Relaxed structures: Fm-3m KBr(100) on R-3c RhF3(10-14)

3 cells of KBr(100) on 2 of RhF3(10-14), with [011] along [1-210]; the film is strained by +4.5% and +3.5% in the plane and −0.8% along its normal. The learned potential PET-MAD placed the film on the substrate, for up to three pairs of terminations. DFT then relaxed up to 6 Å on each side of the interface, with the rest of the substrate held and the rest of the film rigid, and the same atoms of each slab alone.

The interface (18 Br, 108 F, 18 K and 36 Rh atoms), relaxed in r2SCAN+rVV10:
180
Lattice="4.8371 0 0 0 14.3629 0 0 0 56" pbc="T T F"
F 3.459 3.343 7.535
F 1.372 6.933 7.535
F 3.459 10.524 7.535
F 1.372 14.114 7.535
F 3.993 0.888 8.533
F 0.84 4.48 8.54
F 3.993 8.07 8.533
F 0.84 11.661 8.54
Rh 4.826 2.694 8.641
Rh 0.004 6.284 8.64
Rh 4.826 9.875 8.641
Rh 0.004 13.465 8.64
F 3.206 5.517 9.549
F 3.206 12.699 9.549
F 1.623 1.929 9.553
F 1.623 9.11 9.553
F 4.049 3.052 10.404
F 0.783 6.638 10.404
F 4.049 10.233 10.404
F 0.783 13.819 10.404
F 3.248 0.526 11.282
Rh 2.424 2.323 11.294
F 1.585 4.116 11.281
Rh 2.409 5.913 11.293
F 3.248 7.708 11.282
Rh 2.424 9.504 11.294
F 1.585 11.298 11.281
Rh 2.409 13.094 11.293
F 0.801 1.613 12.176
F 4.033 5.204 12.177
F 0.801 8.794 12.176
F 4.033 12.386 12.177
F 3.21 2.725 13.082
F 1.627 6.316 13.082
F 3.21 9.907 13.082
F 1.627 13.498 13.082
F 4.001 0.201 13.944
Rh 0 1.996 13.944
F 0.836 3.792 13.944
Rh 0 5.587 13.944
F 4.001 7.382 13.944
Rh 0 9.178 13.944
F 0.836 10.973 13.944
Rh 0 12.768 13.944
F 1.627 1.267 14.806
F 3.21 4.858 14.806
F 1.627 8.448 14.806
F 3.21 12.039 14.806
F 4.046 2.393 15.715
F 0.791 5.983 15.715
F 4.046 9.574 15.715
F 0.791 13.165 15.715
Rh 2.419 1.663 16.577
F 1.583 3.459 16.577
Rh 2.419 5.254 16.577
F 3.254 7.05 16.577
Rh 2.419 8.845 16.577
F 1.583 10.64 16.577
Rh 2.419 12.436 16.577
F 3.254 14.231 16.577
F 0.791 0.934 17.439
F 4.046 4.525 17.439
F 0.791 8.116 17.439
F 4.046 11.706 17.439
F 3.21 2.06 18.349
F 1.627 5.651 18.349
F 3.21 9.241 18.349
F 1.627 12.832 18.349
Rh 0 1.331 19.21
F 0.836 3.126 19.21
Rh 0 4.922 19.21
F 4.001 6.717 19.21
Rh 0 8.512 19.21
F 0.836 10.308 19.21
Rh 0 12.103 19.21
F 4.001 13.898 19.21
F 1.627 0.602 20.072
F 3.21 4.192 20.072
F 1.627 7.783 20.072
F 3.21 11.374 20.072
F 4.046 1.727 20.982
F 0.791 5.318 20.982
F 4.046 8.909 20.982
F 0.791 12.499 20.982
Rh 2.419 0.998 21.843
F 1.583 2.793 21.843
Rh 2.419 4.589 21.843
F 3.254 6.384 21.843
Rh 2.419 8.18 21.843
F 1.583 9.975 21.843
Rh 2.419 11.77 21.843
F 3.254 13.566 21.843
F 0.791 0.269 22.705
F 4.046 3.86 22.705
F 0.791 7.45 22.705
F 4.046 11.041 22.705
F 3.21 1.395 23.615
F 1.627 4.985 23.615
F 3.21 8.576 23.615
F 1.627 12.167 23.615
Rh 0 0.665 24.477
F 0.836 2.461 24.477
Rh 0 4.256 24.477
F 4.001 6.052 24.477
Rh 0 7.847 24.477
F 0.836 9.642 24.477
Rh 0 11.438 24.477
F 4.001 13.233 24.477
F 3.21 3.527 25.338
F 1.627 7.118 25.338
F 3.21 10.708 25.338
F 1.627 14.299 25.338
F 0.793 4.64 26.245
F 4.038 8.248 26.239
F 4.046 1.034 26.251
F 0.815 11.815 26.25
Rh 2.427 0.313 27.145
Rh 2.413 3.903 27.118
F 3.238 5.71 27.053
Rh 2.419 7.508 27.073
F 1.602 9.302 27.092
Rh 2.438 11.096 27.137
F 1.597 2.107 27.154
F 3.261 12.883 27.158
F 0.766 6.768 27.824
F 4.066 3.165 27.923
F 4.125 10.44 27.956
F 0.787 13.99 28.017
F 3.224 7.869 28.811
F 3.244 0.66 28.918
F 1.566 4.348 28.859
F 1.657 11.42 28.949
F 3.894 5.365 29.578
Rh 0.029 7.062 29.58
F 0.875 8.831 29.641
Rh 4.727 3.617 29.752
Rh 0.009 10.596 29.802
F 0.778 1.822 29.897
F 4.131 12.457 29.907
Rh 0.08 14.328 29.858
F 3.114 2.913 30.441
F 1.576 6.478 30.549
F 3.191 9.894 30.532
F 1.736 13.775 30.655
K 2.745 12.065 32.039
Br 0.184 4.386 32.139
K 2.766 7.903 32.118
Br 4.403 0.18 32.303
K 2.046 2.017 32.326
Br 0.495 10.194 32.297
K 0.111 4.849 35.374
Br 2.571 7.379 35.368
K 0.119 0.097 35.508
Br 2.521 2.472 35.526
K 0.155 9.785 35.525
Br 2.567 12.105 35.458
Br 0.133 0.134 38.707
K 2.551 2.528 38.707
Br 0.133 4.922 38.707
K 2.551 7.315 38.707
Br 0.133 9.709 38.707
K 2.551 12.103 38.707
K 0.133 0.134 41.953
Br 2.551 2.528 41.953
K 0.133 4.922 41.953
Br 2.551 7.315 41.953
K 0.133 9.709 41.953
Br 2.551 12.103 41.953
Br 0.12 0.128 45.198
K 2.564 2.537 45.205
Br 0.12 4.915 45.198
K 2.564 7.325 45.205
Br 0.12 9.703 45.198
K 2.564 12.113 45.205
K 0.134 0.133 48.437
Br 2.552 2.522 48.44
K 0.134 4.92 48.437
Br 2.552 7.31 48.44
K 0.134 9.708 48.437
Br 2.552 12.098 48.44

The strained slab of Fm-3m KBr(100) alone (18 Br and 18 K atoms), relaxed in r2SCAN+rVV10:
36
Lattice="4.8371 0 0 0 14.3629 0 0 0 30.24" pbc="T T F"
Br 0.139 0.149 7.003
K 2.563 2.538 7.038
Br 0.145 4.939 7.006
K 2.555 7.327 7.032
Br 0.145 9.723 6.995
K 2.56 12.115 7.03
K 0.149 0.135 10.244
K 0.141 4.926 10.246
K 0.146 9.706 10.237
Br 2.554 2.535 10.262
Br 2.553 7.337 10.265
Br 2.567 12.109 10.259
Br 0.134 0.141 13.512
K 2.553 2.534 13.512
Br 0.134 4.928 13.512
K 2.553 7.322 13.512
Br 0.134 9.716 13.512
K 2.553 12.11 13.512
K 0.134 0.141 16.758
Br 2.553 2.534 16.758
K 0.134 4.928 16.758
Br 2.553 7.322 16.758
K 0.134 9.716 16.758
Br 2.553 12.11 16.758
Br 0.121 0.134 20.003
K 2.566 2.544 20.01
Br 0.121 4.922 20.003
K 2.566 7.332 20.01
Br 0.121 9.71 20.003
K 2.566 12.119 20.01
K 0.135 0.139 23.242
Br 2.554 2.529 23.245
K 0.135 4.927 23.242
Br 2.554 7.317 23.245
K 0.135 9.714 23.242
Br 2.554 12.104 23.245

The interface (18 Br, 108 F, 18 K and 36 Rh atoms), relaxed in r2SCAN+rVV10:
180
Lattice="4.8371 0 0 0 14.3629 0 0 0 56" pbc="T T F"
F 0.694 2.489 7.176
F 0.694 9.671 7.176
F 1.481 6.884 7.89
F 1.481 14.065 7.89
F 4.023 0.888 8.826
F 0.854 4.483 8.845
F 4.023 8.069 8.826
F 0.854 11.664 8.845
Rh 0.029 2.668 8.903
Rh 0.046 6.296 8.931
Rh 0.029 9.849 8.903
Rh 0.046 13.478 8.931
F 1.658 2.009 9.775
F 3.222 5.536 9.821
F 1.658 9.19 9.775
F 3.222 12.718 9.821
F 4.034 3.061 10.722
F 0.796 6.673 10.696
F 4.034 10.242 10.722
F 0.796 13.855 10.696
F 3.247 0.551 11.553
Rh 2.417 2.352 11.587
F 1.585 4.142 11.584
Rh 2.419 5.931 11.574
F 3.247 7.732 11.553
Rh 2.417 9.533 11.587
F 1.585 11.323 11.584
Rh 2.419 13.113 11.574
F 0.792 1.61 12.451
F 4.041 5.216 12.451
F 0.792 8.791 12.451
F 4.041 12.397 12.451
F 3.21 2.725 13.36
F 1.627 6.316 13.36
F 3.21 9.907 13.36
F 1.627 13.498 13.36
F 4.001 0.201 14.221
Rh 0 1.996 14.221
F 0.836 3.792 14.221
Rh 0 5.587 14.221
F 4.001 7.382 14.221
Rh 0 9.178 14.221
F 0.836 10.973 14.221
Rh 0 12.768 14.221
F 1.627 1.267 15.083
F 3.21 4.858 15.083
F 1.627 8.448 15.083
F 3.21 12.039 15.083
F 4.046 2.393 15.993
F 0.791 5.983 15.993
F 4.046 9.574 15.993
F 0.791 13.165 15.993
Rh 2.419 1.663 16.854
F 1.583 3.459 16.854
Rh 2.419 5.254 16.854
F 3.254 7.05 16.854
Rh 2.419 8.845 16.854
F 1.583 10.64 16.854
Rh 2.419 12.436 16.854
F 3.254 14.231 16.854
F 0.791 0.934 17.716
F 4.046 4.525 17.716
F 0.791 8.116 17.716
F 4.046 11.706 17.716
F 3.21 2.06 18.626
F 1.627 5.651 18.626
F 3.21 9.241 18.626
F 1.627 12.832 18.626
Rh 0 1.331 19.488
F 0.836 3.126 19.488
Rh 0 4.922 19.488
F 4.001 6.717 19.488
Rh 0 8.512 19.488
F 0.836 10.308 19.488
Rh 0 12.103 19.488
F 4.001 13.898 19.488
F 1.627 0.602 20.349
F 3.21 4.192 20.349
F 1.627 7.783 20.349
F 3.21 11.374 20.349
F 4.046 1.727 21.259
F 0.791 5.318 21.259
F 4.046 8.909 21.259
F 0.791 12.499 21.259
Rh 2.419 0.998 22.121
F 1.583 2.793 22.121
Rh 2.419 4.589 22.121
F 3.254 6.384 22.121
Rh 2.419 8.18 22.121
F 1.583 9.975 22.121
Rh 2.419 11.77 22.121
F 3.254 13.566 22.121
F 0.791 0.269 22.982
F 4.046 3.86 22.982
F 0.791 7.45 22.982
F 4.046 11.041 22.982
F 3.21 1.395 23.892
F 1.627 4.985 23.892
F 3.21 8.576 23.892
F 1.627 12.167 23.892
Rh 0 0.665 24.754
F 0.836 2.461 24.754
Rh 0 4.256 24.754
F 4.001 6.052 24.754
Rh 0 7.847 24.754
F 0.836 9.642 24.754
Rh 0 11.438 24.754
F 4.001 13.233 24.754
F 3.21 3.527 25.615
F 1.627 7.118 25.615
F 3.21 10.708 25.615
F 1.627 14.299 25.615
F 4.017 1.046 26.53
F 0.803 4.651 26.484
F 4.042 8.226 26.517
F 0.793 11.851 26.522
F 1.598 9.303 27.311
Rh 2.39 0.322 27.42
F 1.541 2.107 27.419
Rh 2.378 3.898 27.406
Rh 2.417 7.505 27.391
Rh 2.414 11.093 27.352
F 3.23 12.89 27.383
F 3.222 5.696 27.456
F 4.11 10.362 28.045
F 0.762 6.809 28.204
F 0.737 13.989 28.269
F 3.783 3.181 28.61
F 1.377 4.373 28.973
F 3.248 7.999 29.129
F 3.164 0.648 29.23
F 1.645 11.401 29.179
F 0.928 8.983 29.868
Rh 4.784 10.676 29.869
F 3.926 12.451 29.949
Rh 0.065 7.234 30.029
Rh 4.813 14.224 30.112
F 0.786 1.702 30.185
Rh 0.103 3.617 30.274
F 4.127 5.424 30.262
F 1.708 6.599 30.725
F 1.592 13.536 30.913
F 1.641 3.843 31.388
F 0.297 10.886 31.768
Br 4.136 7.884 32.3
K 2.587 11.469 32.291
K 1.76 1.543 32.523
Br 4.151 14.117 32.528
Br 4.073 3.486 32.7
K 1.779 5.765 32.932
K 4.599 8.7 35.69
Br 2.192 11.113 35.685
K 4.578 13.505 35.795
Br 2.104 1.501 35.853
K 4.524 3.836 35.899
Br 2.17 6.304 35.968
K 2.15 1.51 39.075
Br 4.569 3.904 39.075
K 2.15 6.298 39.075
Br 4.569 8.692 39.075
K 2.15 11.086 39.075
Br 4.569 13.479 39.075
Br 2.15 1.51 42.321
K 4.569 3.904 42.321
Br 2.15 6.298 42.321
K 4.569 8.692 42.321
Br 2.15 11.086 42.321
K 4.569 13.479 42.321
K 2.163 1.52 45.573
Br 4.556 3.898 45.565
K 2.163 6.307 45.573
Br 4.556 8.685 45.565
K 2.163 11.095 45.573
Br 4.556 13.473 45.565
Br 2.151 1.505 48.807
K 4.57 3.903 48.805
Br 2.151 6.293 48.807
K 4.57 8.69 48.805
Br 2.151 11.08 48.807
K 4.57 13.478 48.805

The interface (18 Br, 108 F, 18 K and 36 Rh atoms), relaxed in r2SCAN+rVV10:
180
Lattice="4.8371 0 0 0 14.3629 0 0 0 57.6" pbc="T T F"
F 0.785 2.162 7.266
F 4.013 5.749 7.276
F 0.785 9.343 7.266
F 4.013 12.93 7.276
F 3.984 0.779 8.865
Rh 0.007 2.562 8.909
F 0.839 4.372 8.862
Rh 4.819 6.154 8.906
F 3.984 7.961 8.865
Rh 0.007 9.743 8.909
F 0.839 11.553 8.862
Rh 4.819 13.335 8.906
F 1.643 1.957 9.805
F 3.193 5.538 9.809
F 1.643 9.139 9.805
F 3.193 12.719 9.809
F 3.989 3.077 10.688
F 0.849 6.67 10.682
F 3.989 10.258 10.688
F 0.849 13.852 10.682
F 3.252 0.557 11.592
Rh 2.408 2.35 11.601
F 1.583 4.148 11.588
Rh 2.428 5.941 11.6
F 3.252 7.739 11.592
Rh 2.408 9.531 11.601
F 1.583 11.329 11.588
Rh 2.428 13.123 11.6
F 0.787 1.609 12.466
F 4.048 5.204 12.467
F 0.787 8.79 12.466
F 4.048 12.385 12.467
F 3.21 2.725 13.371
F 1.627 6.316 13.371
F 3.21 9.907 13.371
F 1.627 13.498 13.371
F 4.001 0.201 14.233
Rh 0 1.996 14.233
F 0.836 3.792 14.233
Rh 0 5.587 14.233
F 4.001 7.382 14.233
Rh 0 9.178 14.233
F 0.836 10.973 14.233
Rh 0 12.768 14.233
F 1.627 1.267 15.094
F 3.21 4.858 15.094
F 1.627 8.448 15.094
F 3.21 12.039 15.094
F 4.046 2.393 16.004
F 0.791 5.983 16.004
F 4.046 9.574 16.004
F 0.791 13.165 16.004
Rh 2.419 1.663 16.866
F 1.583 3.459 16.866
Rh 2.419 5.254 16.866
F 3.254 7.05 16.866
Rh 2.419 8.845 16.866
F 1.583 10.64 16.866
Rh 2.419 12.436 16.866
F 3.254 14.231 16.866
F 0.791 0.934 17.727
F 4.046 4.525 17.727
F 0.791 8.116 17.727
F 4.046 11.706 17.727
F 3.21 2.06 18.637
F 1.627 5.651 18.637
F 3.21 9.241 18.637
F 1.627 12.832 18.637
Rh 0 1.331 19.499
F 0.836 3.126 19.499
Rh 0 4.922 19.499
F 4.001 6.717 19.499
Rh 0 8.512 19.499
F 0.836 10.308 19.499
Rh 0 12.103 19.499
F 4.001 13.898 19.499
F 1.627 0.602 20.361
F 3.21 4.192 20.361
F 1.627 7.783 20.361
F 3.21 11.374 20.361
F 4.046 1.727 21.27
F 0.791 5.318 21.27
F 4.046 8.909 21.27
F 0.791 12.499 21.27
Rh 2.419 0.998 22.132
F 1.583 2.793 22.132
Rh 2.419 4.589 22.132
F 3.254 6.384 22.132
Rh 2.419 8.18 22.132
F 1.583 9.975 22.132
Rh 2.419 11.77 22.132
F 3.254 13.566 22.132
F 0.791 0.269 22.994
F 4.046 3.86 22.994
F 0.791 7.45 22.994
F 4.046 11.041 22.994
F 3.21 1.395 23.904
F 1.627 4.985 23.904
F 3.21 8.576 23.904
F 1.627 12.167 23.904
Rh 0 0.665 24.765
F 0.836 2.461 24.765
Rh 0 4.256 24.765
F 4.001 6.052 24.765
Rh 0 7.847 24.765
F 0.836 9.642 24.765
Rh 0 11.438 24.765
F 4.001 13.233 24.765
F 3.21 3.527 25.627
F 1.627 7.118 25.627
F 3.21 10.708 25.627
F 1.627 14.299 25.627
F 4.057 1.051 26.536
F 0.784 4.643 26.534
F 4.05 8.236 26.535
F 0.789 11.821 26.534
Rh 2.437 0.306 27.398
F 1.599 2.102 27.393
Rh 2.412 3.905 27.392
F 3.245 5.7 27.392
Rh 2.421 7.496 27.391
F 1.585 9.289 27.395
Rh 2.414 11.083 27.399
F 3.259 12.872 27.409
F 0.812 6.765 28.249
F 4.021 3.184 28.256
F 4.003 10.353 28.3
F 0.843 13.928 28.282
F 3.214 0.687 29.194
F 1.658 4.291 29.193
F 3.163 7.854 29.199
F 1.657 11.464 29.195
Rh 0.01 3.664 30.045
Rh 4.83 7.255 30.033
Rh 0.042 0.106 30.07
F 0.886 1.884 30.054
F 4.002 5.448 30.082
F 0.829 9.048 30.075
Rh 0.012 10.861 30.074
F 4.034 12.666 30.155
F 4.135 0.612 31.739
F 0.781 3.999 31.743
F 4.066 7.63 31.723
F 0.847 11.278 31.72
K 0.118 2.355 33.816
K 0.029 12.018 34.037
Br 2.681 4.784 34.104
K 0.246 7.149 34.051
Br 2.633 9.584 34.062
Br 2.361 14.324 34.123
K 2.567 0.017 37.307
Br 0.15 2.388 37.26
K 2.578 4.765 37.295
Br 0.168 7.184 37.315
K 2.581 9.582 37.288
Br 0.151 11.974 37.314
Br 2.577 0.002 40.543
K 0.159 2.395 40.543
Br 2.577 4.789 40.543
K 0.159 7.183 40.543
Br 2.577 9.577 40.543
K 0.159 11.971 40.543
K 2.577 0.002 43.789
Br 0.159 2.395 43.789
K 2.577 4.789 43.789
Br 0.159 7.183 43.789
K 2.577 9.577 43.789
Br 0.159 11.971 43.789
K 0.172 2.405 47.041
Br 2.565 4.783 47.033
K 0.172 7.192 47.041
Br 2.565 9.571 47.033
K 0.172 11.98 47.041
Br 2.565 14.358 47.033
K 2.579 0 50.273
Br 0.16 2.39 50.276
K 2.579 4.788 50.273
Br 0.16 7.178 50.276
K 2.579 9.575 50.273
Br 0.16 11.965 50.276
